Relaxed structures: R3m BaTiO3(11-20) on P-43m Cu3VSe4(110)

2 cells of BaTiO3(11-20) on 1 of Cu3VSe4(110), with [1-102] along [001]; the film is strained by −1.9% and −2.2% in the plane and +1.3% along its normal. The learned potential PET-MAD placed the film on the substrate, for up to three pairs of terminations. DFT then relaxed up to 6 Å on each side of the interface, with the rest of the substrate held and the rest of the film rigid, and the same atoms of each slab alone.

The interface (14 Ba, 18 Cu, 42 O, 24 Se, 14 Ti and 6 V atoms), relaxed in r2SCAN+rVV10:
118
Lattice="5.5464 0 0 0 7.8438 0 0 0 57.6" pbc="T T F"
Se 4.11 0.018 6.626
Cu 3.091 2.006 7.087
Cu 5.542 0.001 8.534
Se 1.463 5.954 8.484
Se 1.378 1.976 8.61
V 2.76 7.822 8.561
Cu 2.793 1.952 10.529
Cu 2.732 5.874 10.498
Se 4.127 7.818 10.469
Se 4.128 3.928 10.564
Se 1.415 2.002 12.48
Cu 0 3.922 12.48
V 2.773 3.922 12.48
Se 1.415 5.842 12.48
Cu 2.773 1.961 14.441
Se 4.131 3.922 14.4
Cu 2.773 5.883 14.441
Se 4.131 0 14.482
Cu 0 0 16.402
V 2.773 0 16.402
Se 1.415 1.92 16.402
Se 1.415 5.923 16.402
Se 4.131 0 18.323
Cu 2.773 1.961 18.363
Se 4.131 3.922 18.404
Cu 2.773 5.883 18.363
Se 1.415 2.002 20.324
Cu 0 3.922 20.324
V 2.773 3.922 20.324
Se 1.415 5.842 20.324
Se 4.131 3.922 22.244
Se 4.131 0 22.326
Cu 2.773 1.961 22.285
Cu 2.773 5.883 22.285
Cu 0 0 24.246
V 2.773 0 24.246
Se 1.415 1.92 24.246
Se 1.415 5.923 24.246
Cu 2.83 5.853 26.145
Cu 2.728 1.932 26.249
Se 4.135 3.868 26.212
Se 4.134 7.843 26.163
Se 1.374 5.835 28.025
Cu 0.028 3.863 28.109
V 2.785 3.957 28.142
Se 1.531 2.03 28.306
Se 4.166 4.125 30.023
Cu 2.593 5.893 29.999
O 1.942 7.145 31.264
O 1.547 3.453 31.55
Ba 0.287 1.387 32.006
O 3.145 1.435 32.561
Ba 0.263 5.376 32.613
Ti 2.853 3.4 32.722
O 3.157 5.346 32.826
Ti 2.921 7.346 32.8
O 4.612 3.32 33.972
O 1.65 7.396 34.045
O 4.523 7.391 33.984
O 1.771 3.374 34.198
Ti 0.201 3.324 35.436
O 0.288 5.401 35.429
Ba 3.043 1.442 35.51
Ba 3.033 5.335 35.538
Ti 0.189 7.31 35.497
O 0.303 1.438 35.557
O 4.451 3.418 36.868
O 1.691 7.318 36.917
O 4.446 7.322 36.878
O 1.694 3.418 36.967
Ba 0.253 1.423 38.349
Ti 2.99 3.345 38.331
Ba 0.253 5.345 38.349
Ti 2.99 7.267 38.331
O 3.053 1.468 38.37
O 3.053 5.39 38.37
O 1.689 3.42 39.795
O 4.472 3.418 39.814
O 1.689 7.342 39.795
O 4.472 7.34 39.814
Ba 3.026 1.423 41.212
O 0.28 1.468 41.233
Ti 0.216 3.345 41.194
Ba 3.026 5.345 41.212
O 0.28 5.39 41.233
Ti 0.216 7.267 41.194
O 1.698 3.418 42.677
O 4.462 3.42 42.659
O 1.698 7.34 42.677
O 4.462 7.342 42.659
Ba 0.253 1.423 44.076
O 3.053 1.468 44.097
Ti 2.99 3.345 44.057
Ba 0.253 5.345 44.076
O 3.053 5.39 44.097
Ti 2.99 7.267 44.057
O 1.689 3.42 45.522
O 4.472 3.418 45.541
O 1.689 7.342 45.522
O 4.472 7.34 45.541
Ba 3.03 1.432 46.912
Ba 3.03 5.354 46.912
O 0.302 1.467 46.964
Ti 0.185 3.364 46.956
O 0.302 5.389 46.964
Ti 0.185 7.286 46.956
O 1.713 3.413 48.324
O 1.713 7.335 48.324
O 4.553 3.417 48.425
O 4.553 7.339 48.425
Ti 2.841 3.406 49.728
Ti 2.841 7.328 49.728
O 3.205 1.454 49.838
O 3.205 5.376 49.838
Ba 0.271 1.446 49.941
Ba 0.271 5.368 49.941
O 1.644 3.41 50.999
O 1.644 7.332 50.999

The strained slab of R3m BaTiO3(11-20) alone (14 Ba, 42 O and 14 Ti atoms), relaxed in r2SCAN+rVV10:
70
Lattice="5.5464 0 0 0 7.8438 0 0 0 33.6" pbc="T T F"
O 1.633 3.414 7.027
O 1.633 7.335 7.027
Ba 0.277 1.451 8.084
Ba 0.277 5.373 8.086
O 3.201 1.454 8.189
O 3.201 5.375 8.19
Ti 2.841 3.412 8.282
Ti 2.841 7.334 8.282
O 4.556 3.416 9.597
O 4.556 7.339 9.596
O 1.72 3.416 9.702
O 1.72 7.338 9.702
Ba 3.041 1.443 11.088
O 0.307 1.463 11.055
Ti 0.188 3.388 11.055
O 0.307 5.385 11.054
Ba 3.041 5.365 11.089
Ti 0.188 7.31 11.055
O 1.702 3.421 12.525
O 4.457 3.42 12.462
O 1.702 7.343 12.525
O 4.457 7.342 12.462
Ba 0.259 1.436 13.93
Ti 2.995 3.358 13.912
Ba 0.259 5.358 13.93
Ti 2.995 7.28 13.912
O 3.059 1.481 13.951
O 3.059 5.403 13.951
O 1.695 3.433 15.377
O 4.477 3.432 15.395
O 1.695 7.355 15.377
O 4.477 7.353 15.395
Ba 3.032 1.436 16.793
O 0.286 1.481 16.814
Ti 0.222 3.358 16.775
O 0.286 5.403 16.814
Ba 3.032 5.358 16.793
Ti 0.222 7.28 16.775
O 4.468 3.433 18.24
O 4.468 7.355 18.24
O 1.704 3.432 18.258
O 1.704 7.353 18.258
Ti 2.995 3.358 19.639
Ti 2.995 7.28 19.639
Ba 0.259 1.436 19.657
O 3.059 1.481 19.678
Ba 0.259 5.358 19.657
O 3.059 5.403 19.678
O 1.695 3.433 21.104
O 4.477 3.432 21.122
O 1.695 7.355 21.104
O 4.477 7.353 21.122
Ba 3.035 1.445 22.493
O 0.307 1.48 22.545
Ti 0.19 3.377 22.538
O 0.307 5.402 22.545
Ba 3.035 5.367 22.493
Ti 0.19 7.299 22.538
O 1.718 3.426 23.905
O 1.718 7.348 23.905
O 4.558 3.43 24.006
O 4.558 7.352 24.006
Ti 2.847 3.419 25.309
Ti 2.847 7.341 25.309
O 3.21 1.467 25.419
O 3.21 5.389 25.419
Ba 0.276 1.459 25.522
Ba 0.276 5.381 25.522
O 1.65 3.423 26.58
O 1.65 7.345 26.58
